Relaxed crystal structures

SrGaP (Pnma), relaxed in r2SCAN:
{"group": "Pnma", "cell": {"a": 7.257, "b": 4.619, "c": 8.689}, "sites": [["Sr", "4c", 0.1286, 0.25, 0.1624], ["Ga", "4c", 0.4904, 0.25, 0.9248], ["P", "4c", 0.1621, 0.25, 0.8178]]}

SrGaP (Pnma), relaxed in r2SCAN:
{"group": "Pnma", "cell": {"a": 9.687, "b": 3.941, "c": 7.635}, "sites": [["Sr", "4c", 0.0172, 0.25, 0.7365], ["Ga", "4c", 0.1857, 0.25, 0.0718], ["P", "4c", 0.2095, 0.25, 0.4167]]}

Ga2SbP (I-42d), relaxed in r2SCANh:
{"group": "I-42d", "cell": {"a": 5.782, "c": 11.468}, "sites": [["Ga", "8d", 0.2869, 0.25, 0.125], ["Sb", "4a", 0, 0, 0], ["P", "4b", 0, 0, 0.5]]}
